Relaxed surfaces of Cs2Cu3SnF12 (P21/c)

Miller indices refer to the conventional cell with roughly a = 8.3 Å, b = 7.1 Å, c = 12.4 Å, beta = 120.2°. A slab's termination, or an adsorbate's site, needn't be the most stable one. Unless it was free, the lattice is the bulk crystal's, which may come from another functional.

A (10-1) slab (4 Cs, 6 Cu, 24 F and 2 Sn atoms), relaxed in RPBE with the first 14 atoms held:
36
Lattice="7.2843 0 0 0 11.3655 0 0 0 24.7961" pbc="T T F"
F 5.283 4.573 10.682
F 5.961 1.316 10.8
F 1.471 1.056 10.997
Cs 3.653 9.673 12.149
F 3.344 6.055 12.246
F 3.765 1.695 12.258
Cu 1.93 2.281 12.422
Cu 5.572 2.387 12.375
F 0.122 2.972 12.538
Cs 0.011 6.361 12.647
F 6.987 9.979 12.55
F 5.113 3.612 13.799
F 2.319 3.352 13.996
F 1.641 0.094 14.114
F 2.693 9.769 7.566
F 3.703 5.301 8.331
Cs 3.803 1.24 8.549
Cu 2.171 8.58 8.807
F 5.911 10.423 9.531
F 1.939 7.006 9.856
F 1.32 9.885 9.977
F 4.63 7.378 10.176
Sn 3.646 5.644 10.269
Cu 7.279 11.272 10.421
F 2.373 4.126 10.526
F 6.02 0.533 14.284
Cu 3.63 4.749 14.393
Sn 0.01 10.38 14.528
F 1.004 8.65 14.603
F 4.965 6.143 14.82
F 5.592 9.015 14.939
F 2.287 5.573 15.336
Cu 5.807 7.444 15.995
Cs 0.158 3.412 16.257
F 0.074 10.707 16.468
F 6.322 6.256 17.241

A (10-1) slab (4 Cs, 6 Cu, 24 F and 2 Sn atoms), relaxed in RPBE with the first 22 atoms held:
36
Lattice="7.2843 0 0 0 11.3655 0 0 0 24.7961" pbc="T T F"
F 2.693 9.769 6.316
F 3.703 5.301 7.081
Cs 3.803 1.24 7.299
Cu 2.171 8.58 7.557
F 5.911 10.423 8.281
F 1.939 7.006 8.606
F 1.32 9.885 8.727
F 4.63 7.378 8.926
Sn 3.646 5.644 9.019
Cu 7.279 11.272 9.171
F 2.373 4.126 9.276
F 5.283 4.573 9.432
F 5.961 1.316 9.55
F 1.471 1.056 9.747
Cs 3.653 9.673 10.899
F 3.765 1.695 11.008
F 3.344 6.055 10.996
Cu 5.572 2.387 11.125
Cu 1.93 2.281 11.172
F 0.122 2.972 11.288
F 6.987 9.979 11.3
Cs 0.011 6.361 11.397
F 5.163 3.714 12.552
F 2.403 3.365 12.691
F 1.541 0.256 12.758
F 5.913 0.539 12.962
Cu 3.647 4.806 13.112
Sn 7.27 10.466 13.258
F 1.063 8.796 13.395
F 4.929 6.238 13.568
F 5.632 9.071 13.752
F 2.249 5.605 13.999
Cu 5.85 7.464 14.755
Cs 0.2 3.368 14.962
F 0.086 10.938 15.17
F 6.379 6.235 15.955

A (10-1) slab with N added as an adsorbate (4 Cs, 6 Cu, 24 F, 1 N and 2 Sn atoms, net moment 1 μB), relaxed in RPBE with the first 22 atoms held:
37
Lattice="7.2843 0 0 0 11.3655 0 0 0 24.7961" pbc="T T F"
F 2.693 9.769 6.316
F 3.703 5.301 7.081
Cs 3.803 1.24 7.299
Cu 2.171 8.58 7.557
F 5.911 10.423 8.281
F 1.939 7.006 8.606
F 1.32 9.885 8.727
F 4.63 7.378 8.926
Sn 3.646 5.644 9.019
Cu 7.279 11.272 9.171
F 2.373 4.126 9.276
F 5.283 4.573 9.432
F 5.961 1.316 9.55
F 1.471 1.056 9.747
Cs 3.653 9.673 10.899
F 3.765 1.695 11.008
F 3.344 6.055 10.996
Cu 5.572 2.387 11.125
Cu 1.93 2.281 11.172
F 0.122 2.972 11.288
F 6.987 9.979 11.3
Cs 0.011 6.361 11.397
F 5.163 3.578 12.601
F 2.357 3.459 12.686
F 1.495 0.345 12.768
F 1.417 8.826 13.143
F 5.921 0.319 13.213
Cu 3.705 4.807 13.165
Sn 0.115 10.34 13.265
F 5.026 6.102 13.661
F 5.997 8.803 13.814
N 2.323 5.663 14.104
Cu 6.21 7.188 14.846
Cs 7.256 2.779 14.907
F 2.723 6.472 15.115
F 0.377 10.715 15.19
F 6.744 5.83 15.923

A (10-1) slab with N added as an adsorbate (4 Cs, 6 Cu, 24 F, 1 N and 2 Sn atoms, net moment 3 μB), relaxed in RPBE with the first 22 atoms held:
37
Lattice="7.2843 0 0 0 11.3655 0 0 0 24.7961" pbc="T T F"
F 2.693 9.769 6.316
F 3.703 5.301 7.081
Cs 3.803 1.24 7.299
Cu 2.171 8.58 7.557
F 5.911 10.423 8.281
F 1.939 7.006 8.606
F 1.32 9.885 8.727
F 4.63 7.378 8.926
Sn 3.646 5.644 9.019
Cu 7.279 11.272 9.171
F 2.373 4.126 9.276
F 5.283 4.573 9.432
F 5.961 1.316 9.55
F 1.471 1.056 9.747
Cs 3.653 9.673 10.899
F 3.765 1.695 11.008
F 3.344 6.055 10.996
Cu 5.572 2.387 11.125
Cu 1.93 2.281 11.172
F 0.122 2.972 11.288
F 6.987 9.979 11.3
Cs 0.011 6.361 11.397
F 5.193 3.571 12.639
F 2.392 3.381 12.682
F 1.441 0.31 12.903
F 5.891 0.435 13.096
F 1.238 8.803 13.267
Sn 7.259 10.343 13.275
Cu 3.712 4.641 13.365
F 5.663 8.932 13.562
F 5.095 5.95 13.922
F 2.393 5.335 14.452
Cs 0.266 2.774 14.776
Cu 4.935 7.655 14.898
F 0.054 10.674 15.223
N 4.383 7.629 16.61
F 4.351 6.45 17.303

A (10-1) slab (4 Cs, 6 Cu, 24 F and 2 Sn atoms, net moment 2 μB), relaxed in RPBE with the first 22 atoms held:
36
Lattice="7.2843 0 0 0 11.3655 0 0 0 24.7961" pbc="T T F"
F 2.693 9.769 6.316
F 3.703 5.301 7.081
Cs 3.803 1.24 7.299
Cu 2.171 8.58 7.557
F 5.911 10.423 8.281
F 1.939 7.006 8.606
F 1.32 9.885 8.727
F 4.63 7.378 8.926
Sn 3.646 5.644 9.019
Cu 7.279 11.272 9.171
F 2.373 4.126 9.276
F 5.283 4.573 9.432
F 5.961 1.316 9.55
F 1.471 1.056 9.747
Cs 3.653 9.673 10.899
F 3.765 1.695 11.008
F 3.344 6.055 10.996
Cu 5.572 2.387 11.125
Cu 1.93 2.281 11.172
F 0.122 2.972 11.288
F 6.987 9.979 11.3
Cs 0.011 6.361 11.397
F 5.178 3.682 12.59
F 2.398 3.402 12.659
F 1.557 0.217 12.758
F 5.922 0.546 12.963
Cu 3.668 4.807 13.155
Sn 7.262 10.461 13.263
F 4.988 6.324 13.396
F 1.004 8.761 13.421
F 5.587 9.125 13.793
F 2.321 5.552 14.163
Cu 5.723 7.477 14.748
Cs 0.214 3.286 14.927
F 0.103 10.964 15.168
F 6.166 6.231 15.957
